Relaxed structures from a DFT study of these cases:
- an O vacancy with added 2 H near the interface of amorphous Al2O3 on amorphous InGa3Zn2O8
- an O vacancy near the interface of amorphous Al2O3 on amorphous InGa3Zn2O8

They can include metastable forms and reference structures, such as a clean host or a free molecule. Learned potentials proposed many of the starting structures, and made any amorphous part.

A periodic cell (Al52Ga30H2In10O157Zn20, charge +2), relaxed in r2SCAN:
271
Lattice="11 0 0 0 11 0 0 0 25.3497" pbc="T T T"
Ga 8.387 3.788 0.153
O 7.861 9.355 0.251
O 0.302 9.866 0.279
In 2.567 3.89 0.403
Zn 7.543 0.313 0.685
Zn 3.626 0.67 0.692
O 5.711 7.165 0.847
Ga 9.599 9.064 0.901
Ga 5.6 5.213 0.971
Ga 3.414 7.294 1.038
O 8.948 5.337 1.14
O 5.831 3.185 1.224
O 3.73 5.436 1.2
In 10.962 6.144 1.201
O 1.508 7.679 1.216
O 9.109 2.668 1.473
Zn 0.062 2.838 1.619
O 0.455 0.948 1.727
O 3.013 2.304 1.706
O 3.319 10.125 1.795
Zn 1.482 9.657 1.882
O 9.017 10.5 2.143
O 6.346 0.396 2.233
O 9.868 7.746 2.302
O 0.757 4.469 2.358
Zn 8.291 6.391 2.646
Ga 6.102 2.136 2.665
O 3.92 7.791 2.811
O 6.022 5.458 2.862
Ga 10.358 0.336 3.072
Zn 8.876 3.602 3.057
O 7.293 7.93 3.216
Ga 5.624 7.259 3.309
In 7.303 9.961 3.437
Ga 2.821 2.004 3.477
Ga 3.861 9.886 3.515
O 0.401 9.785 3.592
O 4.675 2.551 3.906
Zn 4.684 4.571 3.854
Ga 10.687 8.049 3.942
O 7.388 2.561 3.955
O 0.967 6.733 3.977
Ga 1.213 4.842 4.105
O 8.996 5.175 4.08
O 2.87 0.366 4.212
O 10.045 1.745 4.247
Zn 2.816 7.152 4.383
O 5.445 9.784 4.429
O 1.734 2.955 4.601
O 3.094 5.198 4.753
O 8.569 10.622 4.982
O 2.984 8.927 5.104
Zn 1.584 10.312 5.135
Ga 8.332 1.46 5.165
O 5.166 7.237 5.186
Ga 5.455 2.472 5.618
O 9.979 7.975 5.623
Zn 10.883 2.738 5.739
O 5.978 4.271 5.689
In 8.036 4.624 5.775
O 0.462 4.678 5.866
Ga 4.674 8.871 6.023
O 6.669 1.216 6.162
Zn 4.923 5.84 6.379
O 8.875 2.764 6.468
Zn 10.64 6.325 6.529
In 2.422 3.928 6.562
In 9.039 9.515 6.708
O 0.501 10.293 6.682
O 4.03 2.513 6.787
O 4.563 10.463 7.051
O 8.88 5.704 7.33
O 7.021 9.122 7.304
O 0.98 2.461 7.443
Ga 6.351 10.832 7.418
O 1.223 7.022 7.506
Zn 1.467 0.572 7.749
H 7.301 5.96 7.72
O 3.697 5.171 7.753
O 6.315 6.059 7.848
Ga 0.785 8.745 7.762
O 4.223 8.063 7.883
O 8.715 0.248 8.084
In 7.988 2.253 8.43
Ga 4.401 1.889 8.467
O 10.054 8.876 8.484
O 6.091 1.181 8.736
H 6.756 3.774 8.702
Zn 2.821 6.814 8.687
Ga 3.83 9.81 8.722
O 3.096 0.725 8.895
O 1.976 9.521 8.886
Ga 5.205 4.818 8.954
In 6.131 7.891 9.019
Ga 0.321 2.781 9.186
Zn 9.236 5.303 9.157
O 9.574 3.37 9.423
O 0.163 0.931 9.671
O 4.458 3.259 9.714
O 5.445 9.749 9.75
O 1.598 3.967 9.797
Ga 9.509 10.995 9.78
O 7.891 7.154 9.924
O 4.928 6.265 10.034
Ga 9.528 7.986 10.009
O 10.391 6.393 10.227
Zn 1.822 0.062 10.35
O 8.18 1.157 10.522
Zn 6.264 0.327 10.617
O 2.334 6.942 10.703
Ga 3.012 3.307 10.867
O 9.717 9.567 11.011
In 0.89 5.43 11.261
O 2.966 9.849 11.275
O 2.366 1.713 11.495
In 9.15 2.65 11.721
Zn 7.681 6.334 11.769
Ga 4.257 6.442 11.762
O 10.964 3.62 12.034
O 3.412 4.684 12.047
Ga 2.177 8.383 11.955
O 5.252 1.107 12.061
O 8.134 4.501 12.084
O 5.953 7.053 12.337
Zn 3.655 0.171 12.527
O 10.249 1.074 12.801
Ga 1.036 1.49 12.82
O 8.424 7.9 12.906
Ga 9.796 9.148 12.883
O 0.571 8.346 12.957
O 3.42 7.539 13.056
O 0.703 5.679 13.323
Ga 6.146 1.914 13.419
O 1.947 0.007 13.493
Ga 6.666 8.313 13.527
O 7.996 2.153 13.597
O 5.955 3.732 13.633
Al 7.799 4.139 13.806
Zn 4.078 4.173 13.77
O 6.531 10.112 13.761
Al 0.153 4.094 13.853
O 1.36 2.791 14.005
Al 0.713 7.113 14.292
O 9.705 10.059 14.463
Ga 9.417 0.973 14.593
O 9.511 4.051 14.55
O 7.481 5.661 14.748
Al 3.735 7.551 14.886
O 4.187 5.745 15.009
O 5.497 1.41 15.12
O 5.765 7.656 15.089
O 3.41 9.358 15.116
Al 2.032 10.495 15.161
O 2.078 6.872 15.324
O 10.32 7.323 15.305
Al 6.46 10.892 15.319
O 3.289 3.468 15.506
Al 5.87 5.827 15.613
Al 8.763 6.532 15.714
O 10.55 1.94 15.847
Al 1.497 2.54 15.8
O 0.818 4.323 15.81
O 8.056 0.418 15.903
Al 2.519 5.174 15.851
O 2.322 0.986 16.033
Al 9.968 9.027 15.981
O 0.708 9.672 16.038
O 8.28 8.257 16.081
Al 4.794 2.744 16.175
Al 9.839 3.6 16.36
O 5.846 4.162 16.458
O 5.771 9.84 16.527
Al 6.623 8.25 16.738
Al 4.109 9.402 16.765
O 8.145 2.904 16.939
O 9.032 5.215 16.901
O 4.088 7.677 17.002
O 6.735 6.404 17.161
Al 7.365 4.453 17.352
Al 8.036 1.248 17.477
O 2.638 5.322 17.595
O 4.374 1.986 17.668
O 2.949 10.236 17.662
O 1.615 2.605 17.753
Al 1.2 9.651 17.774
Al 2.751 1.064 17.916
Al 2.927 6.994 18.147
O 10.257 9.148 18.088
O 10.395 3.499 18.178
O 1.474 7.987 18.243
O 6.611 0.651 18.329
Al 1.29 4.358 18.366
O 9.439 0.847 18.48
Al -0.001 1.837 18.541
O 6.933 8.568 18.463
O 0.976 0.246 18.577
O 0.215 5.749 18.6
Al 9.552 5.077 18.949
Al 7.338 6.864 18.926
Al 10.838 7.457 18.963
O 7.598 4.805 19.074
O 9.085 6.887 19.076
Al 5.212 1.591 19.211
Al 9.539 10.275 19.343
Al 6.468 10.097 19.377
O 3.474 0.971 19.676
O 4.822 9.373 19.657
O 3.55 6.816 19.769
O 6.042 2.939 20.131
O 2.014 4.25 20.064
O 6.055 6.464 20.09
O 0.57 1.921 20.25
O 8.047 10.094 20.233
Al 1.089 0.169 20.474
Al 6.242 4.725 20.521
O 5.795 0.485 20.621
Al 5 7.851 20.64
O 2.212 9.758 20.601
O 9.881 4.703 20.668
O 0.273 7.512 20.684
Al 3.887 10.506 20.675
Al 3.045 5.515 20.826
O 10.539 10.338 20.764
Al 1.436 3.035 21.238
O 4.474 4.638 21.422
Al 6.656 1.836 21.468
Al 0.141 5.829 21.532
Al 1.83 8.154 21.529
O 6.334 8.58 21.652
O 8.34 2.331 21.949
O 1.893 6.26 21.926
O 3.69 8.17 21.904
Al 7.705 9.56 21.894
O 7.281 4.882 22.03
Al 8.964 4.199 22.123
O 1.108 0.409 22.281
O 2.8 2.439 22.259
O 0.551 4 22.375
O 4.03 10.918 22.494
Al 10.729 10.165 22.579
Al 4.234 3.395 22.663
O 9.201 9.043 22.714
O 5.719 2.453 22.848
O 9.88 6.011 22.776
O 7.209 0.077 22.871
Al 2.593 0.808 23.044
O 0.925 8.825 23.043
Al 8.546 1.34 23.436
Al 6.669 5.754 23.455
Al 9.335 7.458 23.534
Al 4.296 7.904 23.506
Al 5.483 10.781 23.543
O 5.101 6.39 23.56
O 10.046 0.457 23.879
O 9.37 3.712 23.897
Al 0.131 3.945 24.04
O 7.676 7.094 24.06
O 5.454 9.129 24.196
O 4.134 3.476 24.432
O 2.204 0.508 24.704
O 2.973 7.995 24.68
O 7.598 1.919 24.843
Al 5.781 2.592 24.762
O 6.718 4.541 24.816
Al 1.144 8.367 24.777
O 5.218 0.851 24.933
O 0.64 2.569 25.039
O 0.998 5.136 25.004
O 10.351 7.675 24.986
Al 6.659 8.165 25.081
Al 0.484 0.717 25.194

A periodic cell (Al52Ga30H2In10O157Zn20, charge +3, net moment 1 μB), relaxed in r2SCAN:
271
Lattice="11 0 0 0 11 0 0 0 25.3497" pbc="T T T"
Ga 8.383 3.818 0.187
O 7.885 9.384 0.231
O 0.266 9.911 0.273
In 2.534 3.929 0.447
Zn 7.583 0.338 0.742
Zn 3.594 0.702 0.683
Ga 9.59 9.083 0.936
Ga 5.592 5.217 0.974
O 5.868 7.166 0.955
Ga 3.278 7.32 1.059
O 5.788 3.172 1.216
O 8.947 5.378 1.152
O 3.727 5.503 1.151
In 10.938 6.162 1.2
O 1.437 7.735 1.221
O 9.034 2.726 1.552
O 2.993 2.313 1.69
Zn 10.983 2.861 1.668
O 3.285 10.133 1.738
O 0.396 0.968 1.751
Zn 1.432 9.8 1.894
O 6.298 0.347 2.211
O 8.987 10.533 2.155
O 0.819 4.475 2.297
O 9.856 7.764 2.324
Ga 6.032 2.089 2.638
Zn 8.303 6.39 2.728
O 6.036 5.432 2.841
O 3.912 7.839 2.753
Ga 10.3 0.374 3.133
Ga 5.634 7.259 3.144
Zn 8.739 3.62 3.179
O 7.301 7.934 3.339
Ga 2.824 2.009 3.464
Ga 3.848 9.874 3.454
In 7.292 9.974 3.483
O 0.372 9.83 3.603
O 4.655 2.538 3.905
Zn 4.784 4.569 3.937
O 1.021 6.735 3.916
Ga 10.742 8.052 3.933
O 7.286 2.481 3.958
O 2.86 0.351 4.148
Ga 1.28 4.833 4.051
O 8.877 5.183 4.203
O 10.008 1.844 4.256
Zn 2.883 7.127 4.389
O 5.412 9.819 4.422
O 1.721 2.927 4.573
O 3.121 5.154 4.718
O 8.651 10.668 4.952
O 5.027 7.22 5.072
O 2.942 8.938 5.07
Zn 1.587 10.346 5.122
Ga 8.32 1.502 5.177
Ga 5.519 2.461 5.585
O 10.069 7.991 5.629
O 5.979 4.265 5.703
Zn 10.802 2.876 5.764
O 0.56 4.702 5.806
Ga 4.623 8.874 5.948
In 7.989 4.902 6.045
O 6.689 1.169 6.168
Zn 4.961 5.878 6.4
O 8.803 2.829 6.488
In 2.468 3.89 6.491
Zn 10.819 6.349 6.524
H 6.937 7.262 6.625
In 9.184 9.575 6.688
O 0.576 10.31 6.722
O 4.062 2.474 6.761
O 4.582 10.438 7.042
O 6.737 6.476 7.163
O 7.158 9.155 7.263
O 0.951 2.509 7.447
O 9.332 5.552 7.424
O 1.393 7.064 7.441
Ga 6.362 10.794 7.408
Zn 1.483 0.652 7.731
O 3.739 5.144 7.739
O 4.338 8.018 7.827
Ga 0.884 8.752 7.773
O 8.876 0.228 8.092
Ga 4.421 1.826 8.427
In 8.094 2.158 8.391
H 6.562 4.139 8.526
O 10.152 8.849 8.482
O 6.164 1.22 8.712
Zn 2.905 6.822 8.662
Ga 3.895 9.749 8.707
O 3.112 0.669 8.86
In 6.264 7.822 8.906
Ga 5.111 4.673 8.982
O 2.078 9.398 8.971
Ga 0.31 2.799 9.198
Zn 9.247 5.328 9.258
O 9.534 3.332 9.479
O 5.56 9.726 9.65
O 0.226 0.934 9.696
O 4.414 3.137 9.74
O 1.608 3.953 9.818
Ga 9.589 10.976 9.813
O 5.061 6.224 9.927
O 7.972 7.094 9.895
Ga 9.607 7.965 9.988
Zn 1.887 0.011 10.334
O 10.458 6.399 10.332
O 8.211 1.104 10.52
Zn 6.306 0.293 10.604
O 2.479 6.926 10.706
Ga 2.993 3.246 10.888
O 9.757 9.535 11.016
In 0.982 5.426 11.28
O 3.055 9.836 11.306
O 2.375 1.662 11.524
In 9.152 2.639 11.704
Ga 4.278 6.452 11.673
Zn 7.7 6.323 11.753
O 5.285 1.083 12.044
O 10.965 3.623 12.021
O 3.448 4.67 12.001
Ga 2.239 8.383 11.974
O 8.131 4.487 12.082
O 5.96 7.064 12.273
Zn 3.682 0.172 12.555
O 10.246 1.07 12.801
Ga 1.035 1.452 12.829
O 8.43 7.87 12.915
O 0.608 8.312 12.945
Ga 9.816 9.104 12.872
O 3.449 7.496 13.067
O 0.79 5.636 13.347
Ga 6.156 1.907 13.403
Ga 6.663 8.298 13.5
O 1.945 10.973 13.495
O 8.005 2.155 13.601
O 5.957 3.722 13.641
Zn 4.089 4.201 13.745
Al 0.144 4.07 13.811
Al 7.804 4.123 13.802
O 6.536 10.093 13.752
O 1.337 2.769 14.012
Al 0.753 7.09 14.284
O 9.715 10.041 14.44
Ga 9.42 0.963 14.584
O 9.525 4.067 14.553
O 7.486 5.637 14.757
Al 3.752 7.533 14.885
O 4.194 5.728 15.027
O 5.501 1.394 15.103
O 5.783 7.637 15.077
O 3.417 9.345 15.11
Al 2.033 10.471 15.159
O 10.341 7.303 15.275
Al 6.467 10.879 15.303
O 2.092 6.864 15.353
O 3.285 3.455 15.489
Al 5.878 5.81 15.617
Al 8.789 6.506 15.683
Al 1.491 2.519 15.799
O 8.063 0.407 15.895
O 10.547 1.927 15.858
O 0.817 4.299 15.874
Al 2.524 5.152 15.852
Al 9.973 9.007 15.934
O 2.319 0.964 16.031
O 0.705 9.651 16.043
Al 4.799 2.735 16.148
O 8.304 8.226 16.081
Al 9.867 3.607 16.357
O 5.854 4.147 16.463
O 5.788 9.83 16.523
Al 6.64 8.236 16.725
Al 4.122 9.398 16.751
O 8.169 2.907 16.942
O 9.056 5.225 16.916
O 4.106 7.674 16.991
O 6.735 6.392 17.171
Al 7.377 4.451 17.346
Al 8.046 1.246 17.465
O 4.376 1.973 17.641
O 2.626 5.315 17.602
O 2.953 10.213 17.663
O 1.612 2.572 17.756
Al 1.203 9.637 17.772
Al 2.756 1.049 17.901
Al 2.939 6.993 18.116
O 10.258 9.118 18.108
O 10.408 3.5 18.196
O 1.467 7.964 18.249
O 6.62 0.659 18.332
Al 1.275 4.328 18.342
O 9.442 0.83 18.48
Al 0.002 1.819 18.535
O 6.954 8.563 18.455
O 0.977 0.222 18.584
O 0.221 5.727 18.728
Al 7.336 6.856 18.925
Al 10.816 7.448 18.896
Al 9.534 5.038 18.991
O 7.601 4.794 19.077
O 9.092 6.871 19.131
Al 5.207 1.604 19.186
Al 9.531 10.262 19.346
Al 6.474 10.094 19.354
O 3.468 0.983 19.658
O 3.578 6.821 19.731
O 4.835 9.368 19.674
O 2.021 4.205 20.038
O 6.01 2.946 20.139
O 6.058 6.462 20.095
O 8.036 10.096 20.245
O 0.551 1.906 20.255
Al 1.097 0.158 20.468
Al 6.216 4.727 20.527
O 5.757 0.486 20.612
O 2.255 9.771 20.616
O 9.814 4.624 20.723
Al 3.041 5.499 20.721
O 0.258 7.539 20.702
Al 5.001 7.845 20.652
Al 3.937 10.554 20.672
O 10.567 10.268 20.751
Al 1.45 3.008 21.234
O 4.428 4.666 21.436
Al 6.595 1.827 21.484
Al 0.062 5.701 21.569
Al 1.885 8.262 21.59
O 1.78 6.341 21.702
O 6.317 8.556 21.684
O 3.688 8.096 21.943
Al 7.679 9.552 21.905
O 8.287 2.296 21.961
O 7.229 4.874 22.046
Al 8.845 4.095 22.135
O 2.806 2.42 22.25
O 1.1 0.412 22.267
O 0.63 4.049 22.383
O 4.02 10.893 22.508
Al 10.71 10.193 22.591
Al 4.205 3.417 22.688
O 9.195 9.057 22.701
O 9.89 6.062 22.793
O 7.163 0.063 22.875
O 5.693 2.481 22.857
O 0.919 8.852 23.046
Al 2.584 0.803 23.05
Al 8.489 1.298 23.454
Al 6.66 5.759 23.488
Al 9.321 7.486 23.554
Al 4.299 7.887 23.56
Al 5.458 10.757 23.586
O 5.085 6.369 23.655
O 10.022 0.471 23.854
O 9.348 3.742 23.883
Al 0.111 3.975 24.044
O 7.665 7.11 24.052
O 5.446 9.11 24.246
O 4.095 3.495 24.446
O 2.156 0.541 24.701
O 2.93 8.003 24.677
Al 5.752 2.598 24.777
O 6.721 4.538 24.833
Al 1.104 8.411 24.803
O 5.174 0.867 24.919
O 7.587 1.913 24.859
O 0.989 5.179 24.977
O 10.334 7.712 24.993
O 0.567 2.601 25.06
Al 6.691 8.175 25.122
Al 0.445 0.761 25.21

A periodic cell (Al52Ga30H2In10O157Zn20, charge +3, net moment 1 μB), relaxed in r2SCAN:
271
Lattice="11 0 0 0 11 0 0 0 25.3497" pbc="T T T"
Ga 8.395 3.828 0.176
O 7.862 9.36 0.256
O 0.329 9.892 0.31
In 2.503 3.841 0.362
Zn 7.545 0.32 0.74
Zn 3.615 0.651 0.714
O 5.586 7.145 0.707
Ga 5.649 5.235 0.929
Ga 9.6 9.095 0.934
Ga 3.494 7.295 1.049
O 8.967 5.398 1.124
O 5.784 3.179 1.195
O 3.723 5.345 1.287
In 10.987 6.174 1.264
O 1.559 7.69 1.267
O 8.996 2.748 1.566
O 2.994 2.306 1.71
Zn 10.941 2.871 1.663
O 0.389 0.994 1.758
O 3.328 10.076 1.784
Zn 1.471 9.677 1.933
O 6.271 0.344 2.235
O 8.987 10.536 2.153
O 9.847 7.785 2.324
O 0.764 4.457 2.356
Ga 6.034 2.102 2.625
Zn 8.305 6.372 2.7
O 5.974 5.437 2.835
O 3.988 7.754 2.838
Ga 10.306 0.376 3.134
Zn 4.25 4.51 3.115
O 7.247 7.924 3.136
Zn 8.716 3.63 3.206
Ga 2.787 1.96 3.485
Ga 5.645 7.18 3.493
Ga 3.902 9.844 3.504
In 7.281 9.948 3.474
O 0.376 9.822 3.618
O 4.604 2.618 3.82
O 7.25 2.504 3.957
O 0.823 6.692 3.958
Ga 10.62 8.095 3.977
Ga 1.188 4.785 4.119
O 2.898 0.314 4.188
O 8.818 5.204 4.221
Zn 2.64 7.195 4.189
O 9.976 1.833 4.264
O 3.081 5.253 4.496
O 5.441 9.676 4.476
O 1.733 2.924 4.614
O 8.604 10.653 4.955
O 2.964 8.86 5.073
Ga 8.266 1.49 5.177
Zn 1.61 10.307 5.155
O 5.288 7.151 5.354
Ga 5.473 2.52 5.493
O 9.973 8.013 5.665
Zn 10.691 2.834 5.847
O 5.98 4.227 5.872
O 0.525 4.661 5.885
Zn 4.509 5.495 5.878
O 6.592 1.158 6.072
In 7.926 4.893 6.078
Ga 4.587 8.789 6.071
O 8.746 2.83 6.471
Zn 10.77 6.361 6.538
In 2.335 3.725 6.633
O 4.011 2.421 6.69
In 9.095 9.593 6.733
O 0.538 10.299 6.699
H 6.077 6.626 6.833
O 4.496 10.428 7.048
O 7.085 9.178 7.337
Ga 6.278 10.818 7.326
O 9.224 5.661 7.414
O 0.855 2.414 7.492
O 1.319 7.091 7.477
O 3.644 5.132 7.599
O 6.436 6.158 7.62
Zn 1.469 0.563 7.821
Ga 0.821 8.775 7.806
O 4.248 8.069 7.901
O 8.877 0.32 8.06
Ga 4.439 1.886 8.392
In 7.997 2.236 8.42
O 10.096 8.931 8.534
H 6.751 3.874 8.63
Zn 2.901 6.779 8.609
O 6.124 1.162 8.68
Ga 5.263 4.857 8.676
Ga 3.849 9.802 8.77
O 3.13 0.763 8.925
O 1.989 9.574 8.936
In 6.221 7.867 8.989
Ga 0.279 2.794 9.271
Zn 9.195 5.344 9.252
O 9.516 3.361 9.478
O 4.485 3.31 9.566
O 1.633 3.967 9.739
O 0.191 0.953 9.781
O 5.473 9.71 9.757
Ga 9.56 10.972 9.774
O 5.003 6.218 9.898
O 7.963 7.108 9.929
Ga 9.588 7.978 10.026
O 10.462 6.407 10.286
Zn 1.876 0.113 10.405
O 8.178 1.093 10.514
Zn 6.284 0.287 10.591
O 2.454 6.972 10.666
Ga 3.098 3.312 10.768
O 9.73 9.559 11.037
In 1.017 5.448 11.208
O 3.017 9.876 11.308
O 2.424 1.784 11.534
Ga 4.285 6.451 11.633
In 9.112 2.613 11.68
Zn 7.706 6.319 11.773
O 10.977 3.59 11.898
O 5.279 1.126 12.022
O 3.425 4.7 11.974
Ga 2.235 8.397 11.96
O 8.182 4.497 12.106
O 5.965 7.078 12.248
Zn 3.684 0.216 12.546
O 10.27 1.148 12.84
Ga 1.063 1.575 12.828
O 8.437 7.873 12.928
Ga 9.813 9.12 12.878
O 3.453 7.497 13.033
O 0.616 8.343 12.953
O 0.692 5.657 13.281
Ga 6.147 1.934 13.39
O 1.95 0.077 13.489
Ga 6.662 8.313 13.481
O 7.996 2.175 13.604
O 5.952 3.75 13.62
Al 0.042 4.083 13.63
Zn 4.076 4.222 13.722
O 6.54 10.111 13.73
Al 7.806 4.124 13.811
O 1.266 2.895 14.057
Al 0.735 7.086 14.261
O 9.724 10.061 14.44
Ga 9.44 0.984 14.597
O 9.55 4.073 14.56
O 7.499 5.642 14.754
Al 3.746 7.536 14.854
O 4.207 5.738 15.016
O 5.504 1.409 15.088
O 5.788 7.648 15.056
O 3.389 9.355 15.073
Al 2.016 10.505 15.137
O 2.088 6.831 15.305
O 10.345 7.314 15.278
Al 6.479 10.897 15.283
O 3.288 3.467 15.478
Al 5.887 5.82 15.605
Al 8.789 6.521 15.689
Al 1.464 2.54 15.834
O 8.072 0.417 15.89
O 10.557 1.936 15.883
Al 2.561 5.158 15.881
Al 9.977 9.02 15.933
O 2.315 0.988 16.023
O 0.705 9.673 16.041
Al 4.801 2.745 16.139
O 8.306 8.242 16.077
O 0.863 4.305 16.156
Al 9.888 3.616 16.381
O 5.862 4.154 16.45
O 5.785 9.846 16.493
Al 6.635 8.251 16.709
Al 4.114 9.424 16.705
O 8.172 2.905 16.931
O 9.057 5.228 16.911
O 4.105 7.702 16.961
O 6.74 6.404 17.159
Al 7.386 4.449 17.334
Al 8.058 1.246 17.466
O 4.388 1.978 17.634
O 2.705 5.345 17.625
O 2.958 10.227 17.647
O 1.613 2.533 17.804
Al 1.21 9.645 17.77
Al 2.767 1.056 17.906
Al 2.97 7.024 18.12
O 10.263 9.112 18.108
O 10.378 3.482 18.233
Al 1.255 4.349 18.212
O 1.483 7.974 18.25
O 6.63 0.648 18.328
O 6.954 8.571 18.44
O 9.444 0.823 18.494
O 0.968 0.202 18.617
Al 0.007 1.817 18.569
O 0.212 5.736 18.679
Al 7.342 6.866 18.912
Al 10.826 7.448 18.89
Al 9.543 5.039 18.997
O 7.608 4.791 19.066
O 9.095 6.875 19.142
Al 5.224 1.592 19.176
Al 6.484 10.089 19.357
Al 9.545 10.254 19.353
O 3.496 0.975 19.653
O 3.597 6.844 19.738
O 4.848 9.362 19.682
O 1.983 4.221 19.993
O 6.048 2.927 20.123
O 6.071 6.457 20.083
O 8.047 10.077 20.25
O 0.538 1.887 20.296
Al 1.083 0.144 20.494
Al 6.231 4.716 20.493
O 5.779 0.473 20.614
O 2.253 9.772 20.62
O 9.824 4.644 20.74
Al 3.043 5.479 20.662
O 0.274 7.515 20.701
Al 5.014 7.837 20.655
Al 3.937 10.543 20.67
O 10.561 10.246 20.78
Al 1.453 3.032 21.204
O 4.43 4.62 21.356
Al 6.614 1.813 21.468
Al 0.085 5.711 21.578
Al 1.901 8.253 21.588
O 1.819 6.335 21.693
O 6.344 8.528 21.685
O 3.698 8.14 21.934
Al 7.7 9.529 21.908
O 8.309 2.254 21.961
O 7.255 4.844 22.018
Al 8.851 4.035 22.109
O 2.801 2.422 22.233
O 1.1 0.379 22.302
O 0.652 4.056 22.386
O 4.022 10.914 22.502
Al 4.217 3.41 22.642
Al 10.727 10.161 22.62
O 9.206 9.038 22.737
O 5.704 2.466 22.843
O 7.18 0.038 22.886
O 9.974 6.067 22.86
Al 2.586 0.814 23.052
O 0.944 8.82 23.072
Al 6.683 5.756 23.435
Al 8.5 1.265 23.467
O 5.087 6.318 23.469
Al 4.32 7.851 23.526
Al 9.349 7.473 23.599
Al 5.46 10.76 23.563
O 10.031 0.445 23.901
O 9.345 3.731 23.869
Al 0.098 4.022 24.034
O 7.672 7.096 24.072
O 5.441 9.11 24.202
O 4.108 3.497 24.411
O 2.186 0.58 24.722
O 2.973 7.92 24.676
Al 5.755 2.583 24.755
O 6.737 4.551 24.809
Al 1.161 8.366 24.827
O 5.183 0.851 24.925
O 7.586 1.903 24.858
O 0.998 5.184 25.009
O 10.368 7.713 25.039
O 0.572 2.624 25.055
Al 6.662 8.18 25.091
Al 0.468 0.754 25.232
